Relaxed structures: Im-3m Na(110) on I-42d AgInSe2(110)

4 cells of Na(110) on 1 of AgInSe2(110), with [1-11] along [1-11]; the film is strained by +3.6% and −0.4% in the plane and −1.7% along its normal. The learned potential PET-MAD placed the film on the substrate, for up to three pairs of terminations. DFT then relaxed up to 6 Å on each side of the interface, with the rest of the substrate held and the rest of the film rigid, and the same atoms of each slab alone.

The interface (11 Ag, 11 In, 16 Na and 22 Se atoms), relaxed in r2SCAN+rVV10:
60
Lattice="7.312 0 0 -2.1758 6.9808 0 0 0 46.08" pbc="T T F"
Se 2.698 6.185 6.635
Se 0.02 2.693 7.183
In 6.842 0.235 7.765
Ag 2.326 3.939 7.808
Ag 1.826 6.789 9.013
In -1.106 3.61 9.316
Se -0.856 6.192 9.307
Se 3.831 2.529 9.39
Se 0.095 2.654 11.438
Ag 7.294 0.004 11.463
In 2.56 3.462 11.46
Se 2.64 6.073 11.453
In 3.656 0 13.623
Se 3.74 2.599 13.601
Ag -1.088 3.49 13.623
Se -0.976 6.127 13.646
In 0 0 15.79
Se 0.085 2.599 15.813
Ag 2.568 3.49 15.79
Se 2.68 6.127 15.767
Se -1.003 6.09 17.934
Ag 3.656 0 17.957
Se 3.768 2.636 17.98
In -1.088 3.49 17.957
Ag 0 0 20.123
Se 0.112 2.636 20.101
In 2.568 3.49 20.123
Se 2.653 6.09 20.146
In 3.656 0 22.29
Se 3.74 2.599 22.267
Ag -1.088 3.49 22.29
Se -0.976 6.127 22.313
In 0.005 0.05 24.428
Ag 2.526 3.541 24.372
Se 0.056 2.636 24.484
Se 2.677 6.167 24.453
Se 3.625 2.732 26.6
In 6.114 3.42 26.635
Se -0.993 6.083 26.581
Ag 3.786 0.074 26.703
Ag 6.435 0.04 27.888
Se 0.01 2.592 28.793
In 2.858 3.383 29.128
Se 2.224 6.15 29.21
Na 1.831 0.389 29.253
Na 5.225 1.67 30.632
Na 0.484 4.486 31.033
Na 4.233 5.312 31.205
Na 0.574 0.06 33.639
Na 2.797 3.109 33.591
Na 2.003 6.689 33.776
Na -0.973 3.411 33.872
Na 1.641 1.575 36.558
Na 5.297 1.575 36.558
Na 0.553 5.065 36.558
Na 4.209 5.065 36.558
Na -0.73 3.324 39.462
Na 2.926 3.324 39.462
Na -1.818 6.814 39.462
Na 1.838 6.814 39.462

The slab of I-42d AgInSe2(110) alone (11 Ag, 11 In and 22 Se atoms), relaxed in r2SCAN+rVV10:
44
Lattice="7.312 0 0 -2.1758 6.9808 0 0 0 35.84" pbc="T T F"
Se 2.698 6.185 6.601
Se 0.02 2.693 7.149
In 6.842 0.235 7.73
Ag 2.326 3.939 7.774
Ag 1.826 6.789 8.978
In -1.106 3.61 9.281
Se -0.856 6.192 9.273
Se 3.831 2.529 9.356
Ag 7.294 0.004 11.428
Se 0.095 2.654 11.404
In 2.56 3.462 11.425
Se 2.64 6.073 11.419
In 3.656 0 13.589
Se 3.74 2.599 13.566
Ag -1.088 3.49 13.589
Se -0.976 6.127 13.612
Se 2.68 6.127 15.733
In 0 0 15.756
Se 0.085 2.599 15.779
Ag 2.568 3.49 15.756
Ag 3.656 0 17.922
Se 3.768 2.636 17.945
In -1.088 3.49 17.922
Se -1.003 6.09 17.899
Ag 0 0 20.089
Se 0.112 2.636 20.066
In 2.568 3.49 20.089
Se 2.653 6.09 20.112
Se 3.74 2.599 22.233
In 3.656 0 22.256
Ag -1.088 3.49 22.256
Se -0.976 6.127 22.279
In 0.027 0.016 24.417
Se 0.057 2.611 24.444
Ag 2.559 3.494 24.425
Se 2.694 6.143 24.417
Se -0.892 6.062 26.49
Se 3.72 2.457 26.575
In 6.113 3.472 26.569
Ag 1.785 6.695 26.865
Ag 6.799 0.084 28.071
In 2.213 3.845 28.13
Se 0.006 2.647 28.692
Se 2.59 6.045 29.239

The strained slab of Im-3m Na(110) alone (16 Na atoms), relaxed in r2SCAN+rVV10:
16
Lattice="7.312 0 0 -2.1758 6.9808 0 0 0 22.4" pbc="T T F"
Na 1.676 1.572 7.04
Na 5.332 1.595 7.032
Na 4.224 5.08 7.026
Na 0.567 5.061 7.051
Na 2.941 3.33 9.746
Na -1.795 6.816 9.745
Na 1.87 6.822 9.744
Na -0.715 3.322 9.757
Na 1.663 1.585 12.646
Na 5.319 1.585 12.646
Na 0.575 5.075 12.646
Na 4.231 5.075 12.646
Na -0.709 3.334 15.55
Na 2.947 3.334 15.55
Na -1.797 6.824 15.55
Na 1.859 6.824 15.55
